Relaxed structures from a DFT study of these cases:
- tris(cyclopentadienyl)lanthanum adsorbed on amorphous Si3N4 with 4.3 NH2 and 4.3 NH per nm²
- the reaction N-H* + LaCp3 → N-La(C5H5)2* + CpH (LaCp3 = tris(cyclopentadienyl)lanthanum) on amorphous Si3N4 with 4.3 NH2 and 4.3 NH per nm²

They can include metastable forms and reference structures, such as a clean host or a free molecule. Learned potentials proposed many of the starting structures, and made any amorphous part.

A slab (C15H43LaN46Si31), relaxed in r2SCAN+rVV10 with the first 39 atoms held:
136
Lattice="10.7284 0 0 0.5929 10.8538 0 0 0 30" pbc="T T F"
H 2.188 4.547 6
H 5.754 2.33 6.18
H 10.494 4.26 6.169
H 3.997 7.335 6.398
H 6.981 8.052 6.418
H 3.483 2.948 6.589
H 6.258 10.457 6.727
H 5.228 4.858 6.786
Si 1.007 4.578 6.898
H 1.956 8.568 7.009
H 10.335 1.802 7.178
N 3.734 6.919 7.282
Si 5.192 1.868 7.478
N 3.711 2.662 7.536
N 8.811 6.255 7.483
H 2.967 10.382 7.474
N 5.474 0.144 7.553
H 8.732 0.884 7.606
H 11.187 8.916 7.608
N 0.959 6.191 7.706
Si 7.428 7.49 7.714
N 8.138 0.096 7.828
Si 4.791 5.75 7.882
Si 2.231 7.385 7.867
N 10.335 8.554 8.019
N 1.193 3.546 8.276
Si 10.277 6.88 8.401
N 3.258 10.443 8.433
Si 10.619 2.415 8.501
N 6.178 6.616 8.522
Si 6.696 0.455 8.708
N 6.376 2.136 8.84
Si 2.89 3.427 8.774
Si 9.291 9.658 8.783
Si 8.696 4.95 8.914
N 7.897 8.588 8.904
N 9.094 3.269 8.985
N 3.942 4.813 9.137
N 2.371 7.853 9.543
Si 2.247 0.795 9.612
N 0.525 1.135 9.568
Si 3.471 9.264 9.637
Si 7.494 3.033 9.841
N 9.801 5.962 9.788
N 7.272 4.748 9.89
N 3.069 2.258 9.99
N 4.973 8.638 9.994
Si 6.626 8.924 10.008
Si 6.413 6.202 10.217
N 7.098 10.527 10.343
N 9.647 10.495 10.314
Si 3.916 5.091 10.827
N 3.388 10.561 10.812
Si 10.52 0.255 10.909
Si 1.981 7.077 11.112
N 6.986 7.626 11.12
N 5.007 6.281 11.244
N 2.295 5.351 11.274
Si 10.053 5.735 11.448
N 7.777 2.471 11.461
Si 8.424 10.3 11.497
Si 3.633 2.439 11.618
N 4.621 3.781 11.604
Si 4.745 7.954 11.624
N 0.95 9.67 11.637
N 10.535 4.109 11.836
N 0.391 7.048 11.762
N 3.062 8.018 12.148
N 4.715 1.246 12.22
N 10.448 1.341 12.282
Si 9.429 2.778 12.278
Si 4.317 10.705 12.279
Si 1.475 4.263 12.413
Si 10.633 8.552 12.441
N 8.952 8.833 12.378
Si 6.42 1.761 12.517
H 5.042 4.001 12.502
N 8.719 6.003 12.493
Si 7.915 7.48 12.546
N 2.202 2.677 12.571
N 5.223 9.282 12.687
N 7.255 0.297 12.85
H 6.19 9.591 12.763
Si 2.127 9.355 12.871
Si 1.241 1.4 13.246
H 8.556 5.277 13.184
N 2.908 10.827 13.335
H 7.616 0.082 13.766
N 6.189 2.842 13.819
N 8.996 3.218 13.901
N 0.847 8.783 13.896
N 1.652 4.985 13.951
N 6.992 7.405 14.04
H 1.518 5.978 14.064
H 6.591 6.47 14.117
H 6.187 8.034 14.05
H 6.945 3.417 14.158
H 9.817 3.526 14.415
H 8.581 2.477 14.457
H 5.486 2.638 14.512
H 0.932 8.138 14.668
N 0.764 1.861 14.833
H 1.415 4.476 14.789
H 9.788 5.999 14.95
H 4.511 6.207 15.016
H 6.524 10.465 15.007
H 9.202 9.885 15.102
H 10.706 1.358 15.225
H 1.517 1.843 15.509
C 8.531 10.062 15.937
C 7.135 10.342 15.89
C 9.528 6.008 16
C 4.712 6.533 16.03
H 4.07 8.669 15.987
H 8.057 4.339 16.173
C 4.449 7.823 16.548
C 8.614 5.137 16.642
La 7.304 7.656 16.744
H 10.79 7.654 16.808
H 5.463 4.681 17.011
C 10.056 6.878 16.974
C 5.185 5.723 17.082
C 6.665 10.422 17.212
C 8.903 9.974 17.293
H 5.646 10.625 17.505
H 9.896 9.771 17.665
C 4.745 7.801 17.928
C 8.582 5.474 18.011
C 7.749 10.173 18.082
C 9.465 6.557 18.216
C 5.209 6.508 18.257
H 4.627 8.623 18.619
H 7.991 4.983 18.771
H 5.499 6.168 19.242
H 9.68 7.034 19.162
H 7.713 10.18 19.162

A slab (C15H43LaN46Si31), relaxed in r2SCAN+rVV10 with the first 39 atoms held:
136
Lattice="10.7284 0 0 0.5929 10.8538 0 0 0 30" pbc="T T F"
H 2.188 4.547 6
H 5.754 2.33 6.18
H 10.494 4.26 6.169
H 3.997 7.335 6.398
H 6.981 8.052 6.418
H 3.483 2.948 6.589
H 6.258 10.457 6.727
H 5.228 4.858 6.786
Si 1.007 4.578 6.898
H 1.956 8.568 7.009
H 10.335 1.802 7.178
N 3.734 6.919 7.282
Si 5.192 1.868 7.478
N 3.711 2.662 7.536
N 8.811 6.255 7.483
H 2.967 10.382 7.474
N 5.474 0.144 7.553
H 8.732 0.884 7.606
H 11.187 8.916 7.608
N 0.959 6.191 7.706
Si 7.428 7.49 7.714
N 8.138 0.096 7.828
Si 4.791 5.75 7.882
Si 2.231 7.385 7.867
N 10.335 8.554 8.019
N 1.193 3.546 8.276
Si 10.277 6.88 8.401
N 3.258 10.443 8.433
Si 10.619 2.415 8.501
N 6.178 6.616 8.522
Si 6.696 0.455 8.708
N 6.376 2.136 8.84
Si 2.89 3.427 8.774
Si 9.291 9.658 8.783
Si 8.696 4.95 8.914
N 7.897 8.588 8.904
N 9.094 3.269 8.985
N 3.942 4.813 9.137
N 2.371 7.853 9.543
Si 2.265 0.796 9.615
N 0.543 1.136 9.552
Si 3.483 9.261 9.632
Si 7.498 3.028 9.838
N 9.799 5.967 9.785
N 7.276 4.741 9.894
N 3.073 2.263 10.002
N 4.98 8.629 9.992
Si 6.639 8.92 10.038
Si 6.424 6.199 10.216
N 7.1 10.534 10.344
N 9.64 10.525 10.31
Si 3.92 5.09 10.826
N 3.429 10.564 10.815
Si 10.525 0.264 10.879
Si 1.966 7.06 11.1
N 7.022 7.595 11.107
N 5.011 6.28 11.242
N 2.297 5.337 11.287
Si 10.033 5.753 11.444
N 7.798 2.459 11.457
Si 8.421 10.348 11.511
Si 3.659 2.445 11.626
N 4.631 3.79 11.603
Si 4.715 7.941 11.606
N 0.972 9.68 11.587
N 10.521 4.119 11.808
N 11.112 7.057 11.761
N 3.041 7.99 12.123
N 10.484 1.351 12.248
N 4.747 1.271 12.255
Si 9.439 2.771 12.272
Si 4.392 10.703 12.268
Si 1.436 4.246 12.391
Si 10.636 8.587 12.41
N 8.96 8.869 12.356
H 5.104 3.994 12.483
N 8.73 6.036 12.513
Si 7.917 7.519 12.55
Si 6.46 1.792 12.554
N 2.223 2.695 12.592
N 5.263 9.272 12.588
Si 2.15 9.355 12.815
N 7.386 0.396 12.904
Si 1.269 1.381 13.209
H 8.564 5.329 13.22
N 2.948 10.813 13.328
H 5.796 9.119 13.44
H 7.868 10.681 13.732
N 6.232 2.95 13.787
N 9.07 3.245 13.901
N 0.856 8.841 13.861
N 1.338 4.842 14.019
N 7.058 7.68 14.041
H 7.017 3.521 14.065
H 0.929 5.766 14.108
H 6.347 7.007 14.302
H 9.873 3.675 14.351
H 8.654 2.563 14.522
H 2.207 4.84 14.542
H 3.659 7.873 14.487
H 5.606 2.746 14.556
H 0.964 8.188 14.623
N 0.794 1.595 14.862
H 3.406 2.487 14.858
H 7.638 7.857 14.851
H 10.537 1.429 15.017
H 5.173 0.504 15.215
H 1.028 2.491 15.273
C 3.637 8.026 15.557
C 3.68 2.05 15.809
C 4.615 1.004 15.996
H 5.62 8.937 15.974
H 1.665 7.149 16.165
C 4.682 8.553 16.343
H 9.902 10.682 16.273
C 2.59 7.643 16.433
La 2.674 10.627 16.574
C 3.155 2.395 17.07
C 10.557 10.79 17.129
H 10.261 2.145 17.293
H 2.422 3.164 17.272
C 4.681 0.722 17.374
C 10.47 1.149 17.656
C 2.998 7.923 17.748
C 4.282 8.497 17.697
H 10.826 8.686 17.787
H 5.915 10.845 17.842
C 11.041 9.735 17.925
C 3.77 1.567 18.037
H 2.427 7.727 18.643
H 4.865 8.81 18.551
C 0.542 0.838 18.769
C 1.133 10.29 18.934
H 3.604 1.605 19.104
H 1.055 1.55 19.397
H 1.638 9.747 19.718

A slab (C15H43LaN46Si31), relaxed in r2SCAN+rVV10 with the first 39 atoms held:
136
Lattice="10.7284 0 0 0.5929 10.8538 0 0 0 30" pbc="T T F"
H 2.188 4.547 6
H 5.754 2.33 6.18
H 10.494 4.26 6.169
H 3.997 7.335 6.398
H 6.981 8.052 6.418
H 3.483 2.948 6.589
H 6.258 10.457 6.727
H 5.228 4.858 6.786
Si 1.007 4.578 6.898
H 1.956 8.568 7.009
H 10.335 1.802 7.178
N 3.734 6.919 7.282
Si 5.192 1.868 7.478
N 3.711 2.662 7.536
N 8.811 6.255 7.483
H 2.967 10.382 7.474
N 5.474 0.144 7.553
H 8.732 0.884 7.606
H 11.187 8.916 7.608
N 0.959 6.191 7.706
Si 7.428 7.49 7.714
N 8.138 0.096 7.828
Si 4.791 5.75 7.882
Si 2.231 7.385 7.867
N 10.335 8.554 8.019
N 1.193 3.546 8.276
Si 10.277 6.88 8.401
N 3.258 10.443 8.433
Si 10.619 2.415 8.501
N 6.178 6.616 8.522
Si 6.696 0.455 8.708
N 6.376 2.136 8.84
Si 2.89 3.427 8.774
Si 9.291 9.658 8.783
Si 8.696 4.95 8.914
N 7.897 8.588 8.904
N 9.094 3.269 8.985
N 3.942 4.813 9.137
N 2.371 7.853 9.543
Si 2.251 0.797 9.612
N 0.531 1.141 9.568
Si 3.471 9.264 9.637
Si 7.494 3.031 9.845
N 9.799 5.963 9.788
N 7.275 4.748 9.897
N 3.071 2.26 9.992
N 4.974 8.637 9.989
Si 6.624 8.927 10.007
Si 6.412 6.202 10.219
N 7.098 10.531 10.336
N 9.649 10.514 10.307
Si 3.915 5.088 10.827
N 3.393 10.563 10.809
Si 10.524 0.262 10.906
Si 1.987 7.074 11.11
N 6.969 7.634 11.135
N 5.004 6.279 11.24
N 2.295 5.347 11.276
Si 10.05 5.737 11.449
N 7.773 2.456 11.464
Si 8.427 10.311 11.486
Si 3.629 2.442 11.621
N 4.622 3.78 11.607
Si 4.756 7.953 11.622
N 0.961 9.672 11.617
N 10.524 4.109 11.84
N 0.395 7.046 11.755
N 3.068 8.019 12.143
N 4.711 1.249 12.222
N 10.448 1.338 12.288
Si 9.424 2.772 12.289
N 8.967 8.842 12.34
Si 4.317 10.707 12.278
Si 1.468 4.263 12.414
Si 10.643 8.557 12.418
Si 6.414 1.753 12.521
H 5.046 4.008 12.502
N 8.721 6.019 12.5
Si 7.926 7.502 12.547
N 2.199 2.681 12.574
N 5.224 9.285 12.684
N 7.242 0.285 12.849
H 6.19 9.598 12.765
Si 2.133 9.357 12.859
H 8.521 5.274 13.161
Si 1.241 1.402 13.255
N 2.909 10.829 13.332
N 6.185 2.822 13.831
H 8.107 10.834 13.77
N 8.983 3.207 13.912
N 0.85 8.786 13.874
N 1.63 4.997 13.952
H 1.475 5.99 14.04
N 7.098 7.534 14.093
H 6.236 8.077 14.105
H 6.947 3.374 14.198
H 9.796 3.543 14.421
H 6.84 6.595 14.388
H 8.606 2.45 14.476
H 5.434 2.659 14.482
H 0.917 8.155 14.658
H 9.699 10.454 14.719
N 0.767 1.867 14.839
H 1.327 4.5 14.778
H 9.79 5.995 14.888
H 10.716 1.359 15.245
H 4.669 9.019 15.344
H 1.526 1.854 15.511
H 6.744 0.653 15.652
C 9.353 10.519 15.742
C 9.563 6.073 15.943
H 4.916 6.405 15.964
C 7.541 0.206 16.234
H 7.727 4.819 16.162
C 4.994 8.613 16.294
C 8.471 5.465 16.61
C 5.133 7.239 16.619
H 0.5 7.331 16.72
La 7.842 8.244 16.706
H 11.087 9.628 16.795
C 10.103 10.067 16.846
C 10.315 6.782 16.898
C 5.304 9.362 17.442
H 5.274 10.439 17.517
C 7.553 0.083 17.638
C 8.557 5.803 17.976
C 5.525 7.149 17.967
C 9.354 10.313 18.016
C 9.686 6.631 18.154
H 6.778 0.413 18.312
H 5.684 6.237 18.521
C 5.655 8.463 18.476
H 7.891 5.47 18.757
H 9.668 10.097 19.028
H 10.037 7.037 19.092
H 5.923 8.729 19.489

A slab (C15H43LaN46Si31), relaxed in r2SCAN+rVV10 with the first 39 atoms held:
136
Lattice="10.7284 0 0 0.5929 10.8538 0 0 0 30" pbc="T T F"
H 2.188 4.547 6
H 5.754 2.33 6.18
H 10.494 4.26 6.169
H 3.997 7.335 6.398
H 6.981 8.052 6.418
H 3.483 2.948 6.589
H 6.258 10.457 6.727
H 5.228 4.858 6.786
Si 1.007 4.578 6.898
H 1.956 8.568 7.009
H 10.335 1.802 7.178
N 3.734 6.919 7.282
Si 5.192 1.868 7.478
N 3.711 2.662 7.536
N 8.811 6.255 7.483
H 2.967 10.382 7.474
N 5.474 0.144 7.553
H 8.732 0.884 7.606
H 11.187 8.916 7.608
N 0.959 6.191 7.706
Si 7.428 7.49 7.714
N 8.138 0.096 7.828
Si 4.791 5.75 7.882
Si 2.231 7.385 7.867
N 10.335 8.554 8.019
N 1.193 3.546 8.276
Si 10.277 6.88 8.401
N 3.258 10.443 8.433
Si 10.619 2.415 8.501
N 6.178 6.616 8.522
Si 6.696 0.455 8.708
N 6.376 2.136 8.84
Si 2.89 3.427 8.774
Si 9.291 9.658 8.783
Si 8.696 4.95 8.914
N 7.897 8.588 8.904
N 9.094 3.269 8.985
N 3.942 4.813 9.137
N 2.371 7.853 9.543
Si 2.251 0.8 9.61
N 0.531 1.135 9.56
Si 3.474 9.266 9.636
Si 7.497 3.029 9.838
N 9.806 5.954 9.788
N 7.269 4.74 9.884
N 3.075 2.258 9.991
N 4.978 8.659 10.05
Si 6.646 8.909 10.037
Si 6.422 6.196 10.216
N 9.642 10.512 10.316
N 7.098 10.523 10.35
Si 3.913 5.096 10.825
N 3.396 10.565 10.807
Si 10.522 0.261 10.901
Si 1.947 7.061 11.103
N 7.051 7.582 11.082
N 5.008 6.288 11.247
N 2.284 5.343 11.258
N 7.788 2.464 11.456
Si 10.039 5.724 11.452
Si 8.423 10.335 11.513
Si 3.652 2.443 11.617
N 4.625 3.792 11.599
Si 4.675 7.938 11.627
N 0.952 9.669 11.613
N 10.538 4.103 11.845
N 11.094 7.05 11.764
N 4.744 1.252 12.215
N 3.014 7.981 12.155
Si 4.359 10.708 12.248
N 10.482 1.342 12.274
Si 9.438 2.764 12.284
Si 1.48 4.256 12.41
Si 10.622 8.57 12.434
N 8.943 8.858 12.385
Si 6.452 1.777 12.54
H 5.071 4.004 12.488
N 8.706 5.989 12.498
Si 7.93 7.484 12.525
N 2.223 2.677 12.573
N 5.216 9.248 12.688
Si 2.123 9.362 12.846
N 7.394 0.396 12.889
Si 1.269 1.394 13.238
H 8.599 5.315 13.249
N 2.945 10.813 13.325
H 4.942 9.068 13.654
H 7.904 10.708 13.735
N 6.174 2.883 13.815
N 9.007 3.18 13.914
N 1.675 4.987 13.941
N 0.845 8.811 13.884
N 7.059 7.498 14.045
H 1.51 5.976 14.051
H 6.337 6.777 14.063
H 6.578 8.391 14.111
H 6.932 3.432 14.194
H 8.588 2.415 14.434
H 9.848 3.441 14.423
H 5.439 2.693 14.48
H 0.928 8.163 14.653
N 0.794 1.846 14.83
H 1.445 4.482 14.784
H 5.005 5.38 14.921
H 9.991 6.445 14.851
H 6.254 10.428 14.959
H 10.76 1.309 15.224
H 1.556 1.849 15.499
H 8.91 10.326 15.539
C 5.1 5.754 15.934
C 9.809 6.424 15.917
H 3.876 7.62 15.88
C 6.7 10.238 15.928
H 8.784 4.464 16.179
C 8.086 10.225 16.236
C 4.489 6.925 16.442
C 9.17 5.373 16.616
H 10.626 8.371 16.629
La 7.309 7.505 16.721
C 10.147 7.427 16.849
H 6.297 4.169 16.94
C 5.749 5.099 16.999
C 5.982 10.056 17.125
H 4.906 10.03 17.218
C 8.211 10.045 17.627
C 4.75 6.983 17.826
C 9.116 5.728 17.979
C 9.714 6.999 18.124
C 5.537 5.861 18.17
C 6.915 9.923 18.176
H 9.139 9.999 18.178
H 4.402 7.745 18.508
H 8.696 5.128 18.774
H 9.842 7.539 19.052
H 5.885 5.609 19.163
H 6.677 9.79 19.223

A slab (C15H43LaN46Si31), relaxed in r2SCAN+rVV10 with the first 39 atoms held:
136
Lattice="10.7284 0 0 0.5929 10.8538 0 0 0 30" pbc="T T F"
H 2.188 4.547 6
H 5.754 2.33 6.18
H 10.494 4.26 6.169
H 3.997 7.335 6.398
H 6.981 8.052 6.418
H 3.483 2.948 6.589
H 6.258 10.457 6.727
H 5.228 4.858 6.786
Si 1.007 4.578 6.898
H 1.956 8.568 7.009
H 10.335 1.802 7.178
N 3.734 6.919 7.282
Si 5.192 1.868 7.478
N 3.711 2.662 7.536
N 8.811 6.255 7.483
H 2.967 10.382 7.474
N 5.474 0.144 7.553
H 8.732 0.884 7.606
H 11.187 8.916 7.608
N 0.959 6.191 7.706
Si 7.428 7.49 7.714
N 8.138 0.096 7.828
Si 4.791 5.75 7.882
Si 2.231 7.385 7.867
N 10.335 8.554 8.019
N 1.193 3.546 8.276
Si 10.277 6.88 8.401
N 3.258 10.443 8.433
Si 10.619 2.415 8.501
N 6.178 6.616 8.522
Si 6.696 0.455 8.708
N 6.376 2.136 8.84
Si 2.89 3.427 8.774
Si 9.291 9.658 8.783
Si 8.696 4.95 8.914
N 7.897 8.588 8.904
N 9.094 3.269 8.985
N 3.942 4.813 9.137
N 2.371 7.853 9.543
Si 2.265 0.796 9.615
N 0.542 1.135 9.551
Si 3.484 9.261 9.632
Si 7.499 3.028 9.838
N 9.799 5.966 9.785
N 7.276 4.74 9.894
N 3.074 2.263 10.001
N 4.98 8.629 9.993
Si 6.639 8.92 10.039
Si 6.423 6.199 10.216
N 7.099 10.534 10.344
N 9.64 10.525 10.31
Si 3.92 5.09 10.826
N 3.43 10.564 10.815
Si 10.525 0.264 10.88
Si 1.966 7.061 11.1
N 7.023 7.594 11.106
N 5.01 6.28 11.242
N 2.297 5.337 11.287
Si 10.034 5.752 11.444
N 7.8 2.458 11.456
Si 8.421 10.348 11.51
Si 3.66 2.445 11.625
N 4.631 3.79 11.602
Si 4.713 7.941 11.607
N 0.972 9.679 11.586
N 10.521 4.118 11.808
N 11.111 7.056 11.76
N 3.04 7.99 12.125
N 4.747 1.271 12.254
N 10.485 1.35 12.25
Si 9.44 2.771 12.272
Si 4.392 10.703 12.268
Si 1.437 4.245 12.391
Si 10.635 8.587 12.408
N 8.959 8.869 12.356
H 5.106 3.992 12.482
N 8.731 6.036 12.514
Si 7.916 7.519 12.549
Si 6.461 1.792 12.553
N 2.224 2.694 12.592
N 5.263 9.272 12.589
Si 2.148 9.356 12.816
N 7.386 0.395 12.904
Si 1.27 1.38 13.211
H 8.562 5.327 13.219
N 2.947 10.813 13.328
H 5.792 9.118 13.443
H 7.869 10.682 13.732
N 6.237 2.956 13.781
N 9.073 3.243 13.902
N 0.852 8.841 13.859
N 1.34 4.839 14.021
N 7.055 7.674 14.04
H 7.028 3.52 14.056
H 0.93 5.761 14.115
H 6.348 6.995 14.295
H 9.876 3.674 14.351
H 8.662 2.557 14.523
H 2.211 4.836 14.542
H 3.575 7.864 14.52
H 5.619 2.748 14.556
H 0.961 8.188 14.621
H 3.432 2.481 14.826
N 0.806 1.598 14.868
H 7.637 7.841 14.851
H 10.554 1.417 15.036
H 5.162 0.459 15.157
H 1.026 2.506 15.263
C 3.577 8.034 15.587
C 3.725 2.049 15.774
C 4.641 0.984 15.946
H 5.595 8.893 15.948
H 1.592 7.227 16.252
C 4.654 8.541 16.343
H 9.909 10.769 16.421
C 2.539 7.693 16.491
La 2.701 10.668 16.604
C 3.245 2.422 17.044
C 10.011 0.039 17.243
C 4.739 0.716 17.326
H 10.345 2.248 17.323
H 2.535 3.209 17.256
C 10.553 1.26 17.712
C 4.284 8.512 17.707
C 2.986 7.977 17.794
H 5.965 10.828 17.786
C 3.868 1.591 18.004
H 10.862 8.807 17.961
C 11.098 9.857 18.057
H 4.896 8.819 18.542
H 2.43 7.809 18.703
C 0.656 0.973 18.807
C 1.234 10.431 19.017
H 3.731 1.643 19.074
H 1.201 1.697 19.394
H 1.759 9.904 19.8

A slab (C15H43LaN46Si31), relaxed in r2SCAN+rVV10 with the first 39 atoms held:
136
Lattice="10.7284 0 0 0.5929 10.8538 0 0 0 30" pbc="T T F"
H 2.188 4.547 6
H 5.754 2.33 6.18
H 10.494 4.26 6.169
H 3.997 7.335 6.398
H 6.981 8.052 6.418
H 3.483 2.948 6.589
H 6.258 10.457 6.727
H 5.228 4.858 6.786
Si 1.007 4.578 6.898
H 1.956 8.568 7.009
H 10.335 1.802 7.178
N 3.734 6.919 7.282
Si 5.192 1.868 7.478
N 3.711 2.662 7.536
N 8.811 6.255 7.483
H 2.967 10.382 7.474
N 5.474 0.144 7.553
H 8.732 0.884 7.606
H 11.187 8.916 7.608
N 0.959 6.191 7.706
Si 7.428 7.49 7.714
N 8.138 0.096 7.828
Si 4.791 5.75 7.882
Si 2.231 7.385 7.867
N 10.335 8.554 8.019
N 1.193 3.546 8.276
Si 10.277 6.88 8.401
N 3.258 10.443 8.433
Si 10.619 2.415 8.501
N 6.178 6.616 8.522
Si 6.696 0.455 8.708
N 6.376 2.136 8.84
Si 2.89 3.427 8.774
Si 9.291 9.658 8.783
Si 8.696 4.95 8.914
N 7.897 8.588 8.904
N 9.094 3.269 8.985
N 3.942 4.813 9.137
N 2.371 7.853 9.543
Si 2.265 0.796 9.615
N 0.543 1.135 9.551
Si 3.484 9.261 9.632
Si 7.499 3.028 9.838
N 9.799 5.966 9.785
N 7.276 4.74 9.894
N 3.074 2.263 10.002
N 4.98 8.629 9.993
Si 6.639 8.92 10.038
Si 6.423 6.199 10.216
N 7.099 10.534 10.344
N 9.64 10.527 10.311
Si 3.919 5.09 10.826
N 3.43 10.564 10.814
Si 10.525 0.264 10.88
Si 1.966 7.061 11.1
N 7.022 7.594 11.106
N 5.01 6.28 11.242
N 2.297 5.336 11.287
Si 10.034 5.752 11.444
N 7.801 2.458 11.456
Si 8.421 10.349 11.51
Si 3.659 2.445 11.626
N 4.631 3.79 11.603
Si 4.715 7.941 11.606
N 0.972 9.68 11.585
N 10.521 4.118 11.808
N 11.111 7.057 11.76
N 3.041 7.99 12.124
N 4.747 1.271 12.255
N 10.485 1.35 12.25
Si 9.44 2.771 12.272
Si 4.393 10.703 12.267
Si 1.436 4.245 12.392
Si 10.635 8.587 12.408
N 8.96 8.87 12.356
H 5.106 3.992 12.482
N 8.731 6.036 12.514
Si 7.917 7.519 12.549
Si 6.46 1.794 12.552
N 2.223 2.695 12.594
N 5.264 9.272 12.588
Si 2.149 9.355 12.815
N 7.384 0.396 12.904
Si 1.27 1.379 13.212
H 8.563 5.329 13.22
N 2.948 10.812 13.327
H 5.795 9.119 13.441
H 7.851 10.677 13.727
N 6.236 2.958 13.78
N 9.073 3.242 13.903
N 0.853 8.842 13.859
N 1.337 4.841 14.021
N 7.059 7.678 14.041
H 7.028 3.522 14.053
H 0.92 5.76 14.113
H 6.347 7.004 14.298
H 9.878 3.67 14.353
H 8.661 2.555 14.522
H 2.207 4.845 14.544
H 3.62 7.874 14.503
H 5.62 2.751 14.556
H 0.96 8.19 14.622
H 3.422 2.484 14.838
N 0.803 1.591 14.87
H 7.642 7.845 14.851
H 10.552 1.405 15.035
H 5.177 0.48 15.149
H 1.021 2.496 15.272
C 3.614 8.033 15.572
C 3.72 2.045 15.781
C 4.649 0.99 15.944
H 5.619 8.91 15.956
H 1.632 7.199 16.213
C 4.679 8.544 16.341
H 9.918 10.735 16.409
C 2.572 7.674 16.464
La 2.71 10.65 16.594
C 3.236 2.4 17.055
C 10.017 0.001 17.234
C 4.751 0.71 17.32
H 10.335 2.211 17.338
H 2.515 3.175 17.275
C 10.551 1.221 17.715
C 4.298 8.501 17.701
C 3.005 7.951 17.773
H 5.987 10.826 17.773
H 10.883 8.764 17.93
C 3.868 1.567 18.007
C 11.112 9.814 18.037
H 4.9 8.808 18.544
H 2.443 7.768 18.676
C 0.657 0.928 18.808
C 1.244 10.384 19.003
H 3.733 1.608 19.078
H 1.195 1.65 19.404
H 1.771 9.853 19.782

A slab (H28N46Si31), relaxed in r2SCAN+rVV10 with the first 39 atoms held:
105
Lattice="10.7284 0 0 0.5929 10.8538 0 0 0 30" pbc="T T F"
H 2.188 4.547 6
H 5.754 2.33 6.18
H 10.494 4.26 6.169
H 3.997 7.335 6.398
H 6.981 8.052 6.418
H 3.483 2.948 6.589
H 6.258 10.457 6.727
H 5.228 4.858 6.786
Si 1.007 4.578 6.898
H 1.956 8.568 7.009
H 10.335 1.802 7.178
N 3.734 6.919 7.282
Si 5.192 1.868 7.478
N 3.711 2.662 7.536
N 8.811 6.255 7.483
H 2.967 10.382 7.474
N 5.474 0.144 7.553
H 8.732 0.884 7.606
H 11.187 8.916 7.608
N 0.959 6.191 7.706
Si 7.428 7.49 7.714
N 8.138 0.096 7.828
Si 4.791 5.75 7.882
Si 2.231 7.385 7.867
N 10.335 8.554 8.019
N 1.193 3.546 8.276
Si 10.277 6.88 8.401
N 3.258 10.443 8.433
Si 10.619 2.415 8.501
N 6.178 6.616 8.522
Si 6.696 0.455 8.708
N 6.376 2.136 8.84
Si 2.89 3.427 8.774
Si 9.291 9.658 8.783
Si 8.696 4.95 8.914
N 7.897 8.588 8.904
N 9.094 3.269 8.985
N 3.942 4.813 9.137
N 2.371 7.853 9.543
Si 2.254 0.796 9.612
N 0.534 1.143 9.568
Si 3.473 9.262 9.639
Si 7.492 3.033 9.843
N 9.796 5.969 9.789
N 7.276 4.75 9.899
N 3.075 2.261 9.994
N 4.974 8.64 9.992
Si 6.623 8.929 10.009
Si 6.405 6.203 10.219
N 7.101 10.532 10.34
N 9.647 10.519 10.304
Si 3.915 5.084 10.821
N 3.395 10.564 10.811
Si 10.521 0.265 10.901
Si 1.999 7.075 11.111
N 6.943 7.638 11.145
N 4.995 6.275 11.228
N 2.299 5.343 11.274
Si 10.056 5.75 11.45
N 7.769 2.464 11.466
Si 8.43 10.294 11.488
Si 3.64 2.437 11.62
N 4.632 3.779 11.611
Si 4.777 7.948 11.633
N 0.957 9.679 11.618
N 10.53 4.11 11.813
N 0.412 7.047 11.757
N 3.075 8.021 12.14
N 4.718 1.244 12.224
N 10.448 1.352 12.277
Si 9.422 2.787 12.271
N 8.964 8.821 12.316
Si 4.325 10.7 12.278
Si 1.464 4.259 12.394
Si 10.638 8.555 12.412
Si 6.424 1.741 12.524
H 5.013 4.06 12.506
N 8.758 6.04 12.526
N 2.208 2.684 12.575
Si 7.896 7.488 12.564
N 5.222 9.285 12.694
H 6.185 9.576 12.835
N 7.261 0.278 12.857
Si 2.133 9.356 12.85
H 8.519 5.268 13.142
Si 1.243 1.399 13.23
N 2.907 10.833 13.327
H 7.588 0.008 13.771
N 6.227 2.733 13.906
N 8.985 3.264 13.881
N 0.844 8.796 13.876
N 1.6 4.966 13.955
N 6.975 7.409 14
H 6.761 3.574 14.057
H 1.293 5.92 14.073
H 6.226 8.039 14.238
H 8.414 2.622 14.417
H 5.326 2.748 14.357
H 9.82 3.467 14.422
H 0.942 8.131 14.628
H 1.343 4.39 14.745
N 0.756 1.845 14.831
H 7.404 7 14.815
H 10.689 1.317 15.17
H 1.506 1.732 15.504
